Relaxed structures from a DFT study of one CH4 molecule in amorphous SiBCN with 8% H (modelled as Si28B24N54C8H10)

They can include metastable forms, forms that only their symmetry keeps from distorting, and reference structures, such as a clean host or a free molecule. Many lattices were held, and may come from another functional. Learned potentials proposed many of the starting structures, and made any amorphous part.

A cell of the film with one added CH4 (24 B, 9 C, 14 H, 54 N and 28 Si atoms), relaxed in r2SCAN+rVV10:
129
Lattice="10.9703 0.2068 0.0665 0.2069 11.0566 -0.1775 0.0675 -0.1808 11.4606" pbc="T T T"
Si 3.739 2.15 0.031
B 9.995 6.795 -0.016
H 2.232 0.422 0.099
B 4.812 7.319 0.113
Si 7.477 7.04 0.256
H 7.697 10.573 0.49
N 8.964 4.277 0.586
N 1.981 6.049 0.645
N 6.88 2.065 0.842
Si 3.367 5.011 0.846
N 4.843 5.985 0.887
B 10.237 4.798 1.128
N 10.476 6.242 1.266
Si 7.924 3.253 1.388
N 0.109 3.509 1.532
B 6.085 5.576 1.649
B 0.89 6.051 1.631
N 4.137 2.101 1.705
B 1.42 3.32 2.025
C 7.254 6.528 1.979
Si 5.743 2.327 2.089
N 6.364 4.07 2.17
N 2.784 4.207 2.281
N 8.906 2.523 2.619
H 1.515 1.245 2.716
N 1.868 2.186 2.657
B 10.108 3.367 2.699
B 3.261 2.718 2.825
H 4.284 9.86 2.797
N 1.197 5.809 3.067
H 6.664 4.32 3.156
B 2.595 5.384 3.239
N 4.466 10.693 3.357
C 6.211 1.432 3.635
B 5.921 10.998 3.568
N 10.216 4.303 3.744
Si 7.245 6.716 3.831
Si 8.062 1.709 3.928
B 0.514 4.864 3.954
N 5.539 7.354 4.042
H 0.739 10.84 4.042
N 3.734 2.958 4.254
N 3.538 5.639 4.325
N 8.599 0.155 4.435
N 6.614 10.011 4.37
N 7.337 5.077 4.504
B 4.723 6.35 4.741
B 3.99 10.588 4.738
Si 8.901 4.388 4.82
H 9.514 0.211 4.875
Si 4.952 2.026 4.947
Si 5.51 8.778 4.982
B 7.891 10.376 5.005
H 1.704 0.785 5.117
N 1.298 4.321 5.092
C 0.744 0.272 5.175
N 8.296 2.804 5.244
Si 3.01 4.182 5.277
N 8.176 7.326 5.304
N 3.785 9.277 5.311
H 8.418 8.307 5.414
H 10.966 1.239 5.483
N 4.072 0.703 5.756
H 0.987 10.558 5.773
N 9.852 5.38 5.917
Si 6.468 4.751 6.004
N 5.31 6.018 6.075
C 5.841 3.002 6.201
B 7.305 2.445 6.293
Si 0.203 4.261 6.406
N 8.235 9.96 6.358
H 9.088 10.399 6.699
Si 8.803 6.41 6.76
C 5.751 8.586 6.791
N 10.415 3.023 7.018
N 3.322 4.092 7.006
B 3.692 0.701 7.131
B 5.646 7.056 7.07
Si 3.937 9.082 7.055
C 7.694 4.942 7.433
N 7.872 1.939 7.496
Si 4.691 3.164 7.646
Si 7.037 9.616 7.585
H 0.616 0.992 7.736
Si 8.847 3.351 7.749
N 3.319 10.636 7.71
C 0.956 4.711 8.042
N 4.058 1.645 8.146
B 2.516 4.765 8.066
N 9.652 7.134 8.143
N 3.434 7.914 8.224
N 6.324 0.126 8.316
N 5.551 6.544 8.445
Si 0.159 2.938 8.54
B 7.232 1.25 8.562
B 4.133 6.644 8.635
N 0.911 1.342 8.655
Si 6.578 5.246 8.94
Si 10.992 6.305 8.967
N 7.558 8.872 9.07
Si 4.841 0.373 9.178
C 5.434 3.793 9.228
Si 2.028 0.229 9.346
N 9.549 3.42 9.316
C 3.266 5.474 9.307
Si 9.096 8.26 9.442
N 10.403 9.422 9.45
B 0.785 8.783 9.604
H 10.186 10.41 9.553
N 1.012 7.327 9.71
Si 3.486 8.843 9.732
N 1.926 9.677 9.749
N 4.869 9.863 9.791
N 7.302 1.803 9.898
B 6.046 2.525 9.899
B 4.103 4.288 9.907
Si 8.998 4.59 10.426
N 7.52 5.502 10.357
N 10.346 5.641 10.387
Si 6.407 9.27 10.39
Si 2.318 6.546 10.54
N 5.194 1.468 10.563
N 2.574 0.933 10.858
N 3.628 7.652 10.957
B 6.73 0.998 11.131
N 3.566 3.628 11.094
N 9.05 7.63 11.142
N 7.06 10.596 11.246
N 6.136 7.81 11.282

A cell of the film with one added CH4 (24 B, 9 C, 14 H, 54 N and 28 Si atoms), relaxed in r2SCAN+rVV10:
129
Lattice="10.9703 0.2068 0.0665 0.2069 11.0566 -0.1775 0.0675 -0.1808 11.4606" pbc="T T T"
Si 3.491 2.128 0.024
B 9.745 6.768 -0.028
H 1.973 0.405 0.105
B 4.562 7.296 0.105
Si 7.227 7.016 0.243
H 7.459 10.557 0.468
N 8.72 4.247 0.569
N 1.73 6.026 0.632
N 6.631 2.043 0.831
Si 3.115 4.987 0.836
N 4.592 5.961 0.879
B 9.991 4.77 1.114
H 1.295 9.322 1.237
N 10.225 6.216 1.253
Si 7.677 3.229 1.377
N 10.833 3.69 1.593
B 5.836 5.553 1.638
B 0.64 6.033 1.617
H 11.021 10.788 1.569
N 3.889 2.084 1.699
H 10.627 9.088 1.875
C 0.451 9.629 1.862
B 1.171 3.293 2.026
C 7.005 6.506 1.967
Si 5.498 2.306 2.082
N 6.119 4.049 2.16
N 2.531 4.188 2.272
N 8.658 2.508 2.615
H 1.283 1.215 2.715
N 1.622 2.164 2.667
B 9.859 3.353 2.694
B 3.015 2.706 2.819
H 4.063 9.832 2.791
H 0.784 9.721 2.899
H 6.419 4.301 3.144
N 0.948 5.798 3.053
B 2.346 5.373 3.224
N 4.242 10.665 3.354
C 5.973 1.417 3.632
B 5.692 10.984 3.571
N 9.964 4.297 3.732
Si 6.998 6.703 3.818
Si 7.823 1.702 3.933
B 0.266 4.855 3.941
N 5.298 7.351 4.03
N 3.501 2.962 4.237
N 3.291 5.636 4.307
N 6.394 10.007 4.38
N 8.39 0.164 4.473
N 7.086 5.065 4.49
B 4.477 6.346 4.724
B 3.734 10.575 4.726
Si 8.65 4.381 4.81
H 9.287 0.266 4.95
Si 4.697 2.012 4.938
Si 5.273 8.774 4.975
B 7.673 10.37 5.023
N 1.053 4.313 5.077
N 8.043 2.804 5.243
Si 2.766 4.177 5.262
N 7.936 7.308 5.29
N 3.54 9.264 5.306
H 8.183 8.287 5.399
N 3.782 0.699 5.737
N 9.605 5.357 5.916
Si 6.216 4.735 5.99
N 5.06 6.006 6.058
C 5.587 2.986 6.192
B 7.049 2.432 6.286
N 8.003 9.934 6.371
Si 10.929 4.439 6.457
H 8.86 10.354 6.727
Si 8.555 6.391 6.752
C 5.505 8.569 6.784
N 10.18 2.982 6.996
N 3.075 4.084 6.992
Si 3.692 9.064 7.049
B 3.427 0.693 7.119
B 5.398 7.038 7.058
C 7.443 4.921 7.419
N 7.62 1.916 7.482
Si 4.439 3.15 7.635
Si 6.79 9.596 7.583
H 0.362 0.963 7.736
Si 8.605 3.323 7.722
N 3.082 10.62 7.711
C 0.706 4.687 8.029
N 3.802 1.634 8.132
B 2.265 4.748 8.054
N 9.403 7.115 8.135
N 3.187 7.894 8.215
N 6.067 0.107 8.301
N 5.302 6.521 8.431
B 6.977 1.23 8.549
Si 10.883 3.12 8.592
B 3.884 6.623 8.623
N 0.66 1.315 8.653
Si 6.329 5.223 8.927
Si 10.742 6.283 8.955
N 7.309 8.852 9.067
Si 4.581 0.349 9.159
C 5.183 3.773 9.218
Si 1.776 0.207 9.349
N 9.301 3.401 9.292
C 3.016 5.454 9.297
Si 8.847 8.24 9.435
N 10.153 9.402 9.448
B 0.535 8.761 9.598
H 9.937 10.389 9.558
N 0.762 7.304 9.7
Si 3.238 8.821 9.724
N 1.677 9.653 9.74
N 4.619 9.841 9.784
N 7.05 1.782 9.886
B 5.793 2.503 9.887
B 3.852 4.267 9.897
N 7.271 5.478 10.345
Si 8.749 4.564 10.41
N 10.096 5.616 10.374
Si 6.155 9.248 10.384
Si 2.068 6.524 10.528
N 4.941 1.443 10.55
N 2.32 0.911 10.86
N 3.378 7.63 10.95
B 6.474 0.977 11.12
N 3.315 3.606 11.083
N 8.801 7.606 11.133
N 6.807 10.575 11.239
N 5.885 7.786 11.273

A cell of the film with one added CH4 (24 B, 9 C, 14 H, 54 N and 28 Si atoms), relaxed in r2SCAN+rVV10:
129
Lattice="10.9703 0.2068 0.0665 0.2069 11.0566 -0.1775 0.0675 -0.1808 11.4606" pbc="T T T"
Si 3.929 2.106 0.035
B 10.186 6.751 -0.017
H 2.385 0.4 0.124
B 5.001 7.287 0.125
Si 7.668 6.999 0.257
H 7.857 10.539 0.527
N 9.161 4.231 0.582
N 2.171 6.008 0.648
N 7.067 2.033 0.838
Si 3.56 4.977 0.851
N 5.033 5.95 0.896
B 10.432 4.755 1.125
H 0.471 10.988 1.105
H 10.897 9.505 1.206
N 10.668 6.2 1.266
Si 8.12 3.212 1.388
H 1.658 9.666 1.39
N 0.304 3.467 1.536
B 1.081 6.016 1.633
C 0.635 10.011 1.571
N 4.323 2.041 1.724
B 6.277 5.541 1.651
B 1.611 3.284 2.038
C 7.451 6.487 1.98
Si 5.941 2.3 2.094
N 6.553 4.037 2.169
N 2.975 4.17 2.284
N 9.102 2.488 2.623
H 0.451 10.078 2.646
N 2.055 2.157 2.691
B 10.301 3.334 2.703
H 1.671 1.226 2.756
B 3.451 2.708 2.838
H 4.04 0.226 2.875
N 1.389 5.775 3.068
H 6.851 4.284 3.157
B 2.787 5.357 3.242
N 4.708 10.662 3.36
C 6.417 1.409 3.632
B 6.119 10.969 3.571
N 10.406 4.275 3.744
Si 7.44 6.678 3.833
Si 8.26 1.683 3.938
B 0.707 4.832 3.957
N 5.744 7.316 4.045
N 3.949 2.949 4.247
N 3.728 5.616 4.325
N 6.799 10.008 4.42
N 8.809 0.143 4.495
N 7.527 5.039 4.503
B 4.921 6.318 4.74
Si 9.091 4.356 4.823
B 4.169 10.573 4.751
H 9.7 0.245 4.984
Si 5.137 1.985 4.95
Si 5.708 8.744 4.974
B 8.083 10.36 5.05
N 1.494 4.289 5.093
N 8.484 2.779 5.254
Si 3.206 4.158 5.279
N 8.379 7.284 5.303
N 3.995 9.269 5.322
H 8.611 8.267 5.417
N 4.166 0.707 5.759
N 10.046 5.333 5.928
Si 6.658 4.708 6.004
N 5.5 5.976 6.075
C 6.027 2.958 6.208
B 7.491 2.406 6.298
Si 0.398 4.209 6.406
N 8.436 9.905 6.386
H 9.307 10.3 6.734
Si 8.995 6.368 6.763
C 5.944 8.539 6.79
N 10.619 2.96 7.012
N 3.514 4.062 7.008
B 3.838 0.687 7.147
B 5.837 7.011 7.071
Si 4.142 9.05 7.067
C 7.884 4.897 7.433
N 8.061 1.891 7.494
Si 7.223 9.571 7.595
Si 4.879 3.129 7.651
Si 9.043 3.3 7.738
N 3.517 10.602 7.735
H 0.785 0.935 7.761
C 1.145 4.665 8.044
B 2.705 4.726 8.071
N 9.842 7.094 8.147
N 4.233 1.619 8.158
N 3.627 7.878 8.229
N 6.499 0.086 8.308
N 5.741 6.5 8.447
Si 0.351 2.892 8.541
B 7.414 1.205 8.558
B 4.324 6.604 8.639
N 1.093 1.292 8.674
Si 6.769 5.203 8.941
Si 0.211 6.056 8.902
N 7.745 8.833 9.081
Si 5.016 0.328 9.172
C 5.624 3.752 9.233
N 9.739 3.379 9.308
C 3.455 5.433 9.314
Si 2.21 0.184 9.368
Si 9.284 8.221 9.446
N 10.591 9.381 9.456
B 0.973 8.74 9.611
H 10.375 10.367 9.575
N 1.201 7.284 9.713
Si 3.676 8.802 9.741
N 2.114 9.632 9.758
N 5.058 9.821 9.798
N 7.487 1.757 9.896
B 6.232 2.481 9.901
B 4.297 4.247 9.914
Si 9.188 4.546 10.422
N 7.711 5.46 10.358
N 10.536 5.597 10.387
Si 6.595 9.231 10.402
Si 2.509 6.506 10.543
N 5.378 1.422 10.564
N 2.754 0.894 10.878
N 3.818 7.611 10.963
B 6.918 0.956 11.132
N 3.768 3.587 11.108
N 9.241 7.588 11.144
N 6.326 7.769 11.288
N 7.253 10.558 11.251

A cell of the film (24 B, 8 C, 10 H, 54 N and 28 Si atoms), relaxed in r2SCAN+rVV10:
124
Lattice="10.9703 0.2068 0.0665 0.2069 11.0566 -0.1775 0.0675 -0.1808 11.4606" pbc="T T T"
Si 3.772 2.126 0.038
H 2.191 0.473 0.092
B 10.002 6.784 0.192
Si 7.456 7.007 0.218
B 4.802 7.323 0.178
H 7.732 10.566 0.538
N 8.958 4.287 0.675
N 1.976 6.046 0.72
N 6.906 2.079 0.883
Si 3.33 4.97 0.87
N 4.796 5.944 0.889
B 10.245 4.82 1.205
Si 7.953 3.24 1.476
N 10.461 6.283 1.479
B 6.035 5.492 1.595
N 4.143 2.105 1.725
N 0.092 3.536 1.657
B 0.9 6.065 1.734
C 7.205 6.395 1.843
Si 5.744 2.33 2.126
B 1.404 3.304 2.106
N 6.343 4.05 2.237
N 2.777 4.185 2.321
N 1.867 2.166 2.717
N 8.934 2.541 2.711
H 1.529 1.221 2.797
B 10.099 3.43 2.843
H 4.074 10.059 2.792
B 3.254 2.714 2.87
N 1.249 5.831 3.145
H 6.611 4.36 3.194
B 2.629 5.368 3.276
N 4.259 10.877 3.374
Si 7.16 6.958 3.495
H 9.187 8.191 3.561
B 5.739 11.096 3.553
C 6.168 1.472 3.694
N 8.215 8.402 3.793
H 9.697 10.818 3.791
N 10.23 4.396 3.876
B 7.841 9.808 3.937
N 8.703 11.017 3.893
Si 8.046 1.679 3.974
N 5.497 7.392 4.016
B 0.547 4.935 4.051
N 6.41 9.991 4.144
N 3.691 2.98 4.314
N 3.567 5.624 4.353
N 7.453 5.484 4.594
B 4.727 6.366 4.734
B 3.865 10.69 4.759
Si 8.909 4.61 4.923
Si 5.381 8.826 4.946
Si 4.94 2.091 4.999
N 8.246 2.929 5.218
N 1.297 4.455 5.228
N 3.68 9.346 5.294
Si 3.003 4.205 5.363
H 8.181 8.291 5.716
N 4.041 0.757 5.799
Si 6.52 4.919 6.013
N 9.827 5.7 6.033
N 5.272 6.084 6.091
C 5.859 3.13 6.203
B 7.304 2.544 6.294
Si 0.171 4.488 6.516
N 8.257 8.188 6.733
C 5.614 8.649 6.796
N 10.379 3.213 7.029
N 3.332 4.074 7.103
B 5.555 7.108 7.077
Si 3.829 9.139 7.063
B 3.707 0.694 7.171
Si 8.861 6.601 7.181
N 7.882 2.004 7.486
C 7.712 5.032 7.498
H 0.66 1.061 7.712
Si 4.749 3.169 7.686
Si 7.125 9.216 7.67
N 3.187 10.677 7.685
Si 8.824 3.436 7.798
N 6.815 10.99 8.088
N 4.264 1.564 8.169
C 0.985 4.756 8.18
B 2.544 4.775 8.171
N 3.397 7.948 8.274
B 7.375 1.171 8.532
N 5.538 6.58 8.461
N 0.931 1.412 8.64
Si 0.156 2.996 8.55
N 9.755 7.05 8.553
B 4.124 6.685 8.684
Si 6.575 5.278 8.968
Si 5.108 0.339 9.156
Si 11.089 6.274 9.25
Si 2.037 0.259 9.335
C 5.475 3.799 9.276
N 7.567 8.723 9.265
N 9.549 3.467 9.363
C 3.305 5.509 9.399
Si 9.155 8.255 9.678
B 0.805 8.816 9.749
N 10.414 9.45 9.655
H 10.202 10.443 9.657
Si 3.499 8.89 9.77
N 1.941 9.719 9.804
N 4.928 9.874 9.757
N 7.343 1.735 9.882
B 6.112 2.511 9.909
N 1.048 7.361 9.906
B 4.143 4.299 9.961
N 7.554 5.527 10.366
Si 9.024 4.599 10.517
Si 6.412 9.257 10.479
N 5.269 1.449 10.592
N 10.43 5.574 10.65
Si 2.373 6.595 10.66
N 2.594 0.955 10.852
N 3.645 7.722 11.04
N 3.58 3.605 11.11
B 6.759 0.991 11.174
N 9.068 7.616 11.326
N 7.06 10.589 11.33
N 6.114 7.812 11.358

A cell of the film (24 B, 8 C, 10 H, 54 N and 28 Si atoms), relaxed in r2SCAN+rVV10:
124
Lattice="10.9703 0.2068 0.0665 0.2069 11.0566 -0.1775 0.0675 -0.1808 11.4606" pbc="T T T"
Si 3.733 2.141 0.032
B 9.987 6.782 -0.02
H 2.232 0.409 0.1
B 4.803 7.309 0.111
Si 7.469 7.029 0.252
H 7.705 10.568 0.469
N 8.961 4.26 0.578
N 1.973 6.04 0.64
N 6.876 2.054 0.844
Si 3.357 5.001 0.843
N 4.834 5.974 0.886
B 10.233 4.783 1.123
N 10.469 6.228 1.261
Si 7.919 3.244 1.388
N 0.103 3.496 1.537
B 6.077 5.566 1.646
B 0.882 6.044 1.626
N 4.131 2.096 1.707
B 1.412 3.307 2.034
C 7.246 6.519 1.975
Si 5.739 2.318 2.092
N 6.36 4.062 2.169
N 2.774 4.2 2.279
N 8.899 2.524 2.627
H 1.517 1.236 2.737
N 1.863 2.18 2.677
B 10.1 3.368 2.704
B 3.258 2.719 2.828
H 4.316 9.838 2.801
N 1.191 5.809 3.061
H 6.659 4.315 3.154
B 2.589 5.384 3.234
N 4.487 10.676 3.359
C 6.215 1.429 3.642
B 5.937 10.995 3.58
N 10.206 4.311 3.742
Si 7.238 6.715 3.827
Si 8.064 1.717 3.943
B 0.509 4.867 3.951
N 5.539 7.362 4.039
N 3.743 2.972 4.246
N 3.532 5.646 4.317
N 6.638 10.018 4.388
N 8.632 0.18 4.489
N 7.325 5.077 4.5
B 4.718 6.357 4.734
B 3.977 10.585 4.731
Si 8.891 4.394 4.82
Si 4.938 2.022 4.947
H 9.522 0.29 4.976
Si 5.516 8.785 4.984
B 7.915 10.383 5.034
N 1.295 4.325 5.087
N 8.284 2.818 5.253
Si 3.008 4.187 5.272
N 8.174 7.32 5.3
N 3.783 9.274 5.308
H 8.423 8.299 5.408
N 4.024 0.709 5.744
N 9.846 5.371 5.924
Si 6.456 4.747 6
N 5.301 6.019 6.069
C 5.828 2.996 6.203
B 7.291 2.445 6.297
Si 0.2 4.246 6.399
N 8.245 9.944 6.38
H 9.102 10.363 6.738
Si 8.795 6.403 6.761
C 5.743 8.584 6.794
N 10.421 2.997 7.004
N 3.315 4.087 7.003
B 3.662 0.695 7.126
B 5.638 7.052 7.067
Si 3.924 9.077 7.052
C 7.684 4.934 7.428
N 7.864 1.93 7.492
Si 4.68 3.154 7.646
Si 7.031 9.607 7.592
H 0.606 0.981 7.742
Si 8.847 3.338 7.73
N 3.293 10.626 7.703
C 0.947 4.7 8.037
N 4.047 1.632 8.143
B 2.507 4.757 8.063
N 9.644 7.127 8.143
N 3.426 7.907 8.221
N 6.319 0.12 8.318
N 5.543 6.535 8.441
Si 0.154 2.926 8.533
B 7.226 1.244 8.562
B 4.125 6.636 8.631
N 0.902 1.331 8.661
Si 6.57 5.237 8.935
Si 10.984 6.295 8.963
N 7.55 8.861 9.075
Si 4.836 0.368 9.178
C 5.425 3.784 9.226
Si 2.019 0.216 9.348
N 9.543 3.415 9.3
C 3.258 5.466 9.304
Si 9.088 8.25 9.443
N 10.394 9.413 9.453
B 0.777 8.773 9.606
H 10.178 10.4 9.562
N 1.004 7.316 9.707
Si 3.478 8.834 9.73
N 1.918 9.666 9.754
N 4.86 9.856 9.786
N 7.297 1.798 9.898
B 6.041 2.519 9.898
B 4.094 4.279 9.905
Si 8.99 4.577 10.418
N 7.511 5.49 10.353
N 10.337 5.629 10.383
Si 6.397 9.261 10.39
Si 2.31 6.536 10.536
N 5.189 1.46 10.563
N 2.57 0.921 10.859
N 3.621 7.642 10.954
B 6.719 0.992 11.131
N 3.557 3.618 11.091
N 9.041 7.618 11.141
N 7.048 10.588 11.245
N 6.126 7.8 11.281
